Relaxed point defects in SrBi3Fe3TiO12 (R3)

Each is one defect in a periodic cell, named by the atoms that it adds and removes. Nearby atoms may have rearranged, and its site needn't be the most stable one. Unless it was free, the lattice is the bulk crystal's, which may come from another functional.

One interstitial O atom (Bi18Fe18O73Sr6Ti6), relaxed in r2SCAN+U with the lattice free:
121
Lattice="0.0192 -9.6557 -0.0374 -8.4081 -4.8112 -0.004 -11.1654 -12.924 -18.478" pbc="T T T"
O -17.923 -24.796 -18.253
O -14.235 -22.473 -18.237
O -18.118 -20.468 -18.214
O -12.51 -20.462 -18.221
O -15.133 -19.979 -18.23
O -17.06 -17.636 -18.228
O -11.451 -17.649 -18.236
O -15.323 -15.633 -18.205
O -12.329 -15.149 -18.204
Fe -11.137 -19.36 -17.356
Fe -16.763 -19.35 -17.34
Fe -13.961 -14.54 -17.316
Bi -13.948 -20.979 -16.576
Bi -16.767 -16.14 -16.555
Bi -11.144 -16.143 -16.558
O -15.471 -23.687 -15.968
O -10.808 -20.901 -15.966
O -15.582 -18.283 -15.981
O -9.961 -18.299 -15.989
O -9.911 -14.045 -15.969
O -16.437 -20.893 -15.944
O -12.66 -18.862 -15.94
O -13.654 -16.072 -15.921
O -12.806 -13.479 -15.919
Fe -16.768 -22.573 -14.991
Fe -13.977 -17.752 -14.975
Fe -11.165 -12.931 -14.956
Bi -16.743 -19.38 -14.268
Bi -11.177 -19.375 -14.297
Bi -13.997 -14.524 -14.247
O -12.316 -21.444 -13.726
O -15.257 -22.14 -13.592
O -14.374 -19.303 -13.631
O -8.713 -19.32 -13.649
O -15.146 -16.707 -13.574
O -9.581 -16.703 -13.6
O -9.676 -12.486 -13.552
O -12.49 -17.312 -13.549
O -11.589 -14.41 -13.533
Fe -13.883 -21.014 -12.721
Fe -11.187 -16.122 -12.586
Fe -8.37 -11.36 -12.612
Bi -8.465 -17.91 -11.964
Bi -13.964 -17.775 -11.94
O -8.008 -15.556 -11.865
Bi -11.167 -12.939 -11.883
O -12.636 -19.849 -11.42
O -10.788 -17.67 -11.296
O -12.812 -15.684 -11.312
O -13.607 -12.912 -11.343
O -9.853 -10.654 -11.3
O -7.116 -10.234 -11.335
O -6.75 -15.359 -11.205
O -10.216 -14.843 -11.194
O -8.096 -12.862 -11.247
Ti -11.144 -19.335 -10.483
Ti -13.986 -14.527 -10.474
Ti -8.457 -14.432 -10.367
Sr -11.2 -16.12 -9.25
Sr -8.369 -11.242 -9.251
Sr -13.91 -11.303 -9.183
O -12.368 -18.361 -8.994
O -8.649 -15.988 -9.024
O -12.532 -13.965 -8.958
O -11.414 -11.165 -8.975
O -6.752 -8.684 -8.968
O -6.941 -13.99 -8.903
O -9.532 -13.481 -8.935
O -5.858 -11.173 -8.945
O -9.738 -9.129 -8.915
Fe -11.168 -12.884 -8.058
Fe -5.557 -12.896 -8.071
Fe -8.363 -8.035 -8.074
Bi -8.323 -14.501 -7.269
Bi -11.159 -9.659 -7.295
Bi -5.561 -9.674 -7.313
O -9.87 -17.19 -6.698
O -10.868 -14.39 -6.665
O -5.242 -14.407 -6.67
O -7.091 -12.403 -6.657
O -10.002 -11.791 -6.679
O -4.383 -11.818 -6.706
O -8.049 -9.574 -6.661
O -4.285 -7.529 -6.699
O -7.192 -6.961 -6.707
Fe -11.178 -16.086 -5.724
Fe -8.376 -11.266 -5.705
Fe -5.576 -6.448 -5.696
Bi -11.18 -12.871 -4.992
Bi -5.564 -12.894 -4.995
Bi -8.398 -8.063 -4.989
O -6.727 -14.991 -4.358
O -3.144 -12.791 -4.352
O -9.682 -15.631 -4.334
O -8.789 -12.776 -4.333
O -6.886 -10.819 -4.319
O -3.926 -10.178 -4.338
O -9.529 -10.144 -4.331
O -5.964 -7.958 -4.337
O -4.087 -5.987 -4.309
Fe -8.382 -14.478 -3.379
Fe -5.582 -9.657 -3.375
Fe -2.786 -4.83 -3.354
Bi -8.382 -11.253 -2.674
Bi -2.772 -11.265 -2.689
Bi -5.591 -6.436 -2.67
O -7.165 -13.347 -2.123
O -5.231 -11.249 -2.099
O -1.566 -9.154 -2.096
O -7.176 -9.138 -2.097
O -4.365 -8.531 -2.104
O -8.046 -6.414 -2.068
O -2.433 -6.429 -2.086
O -4.382 -4.321 -2.082
O -1.571 -3.706 -2.084
Ti -5.584 -12.868 -1.25
Ti -8.398 -8.039 -1.22
Ti -2.789 -8.045 -1.232
Sr -8.384 -14.467 -0.058
Sr -5.582 -9.648 -0.051
Sr -2.796 -4.826 -0.035
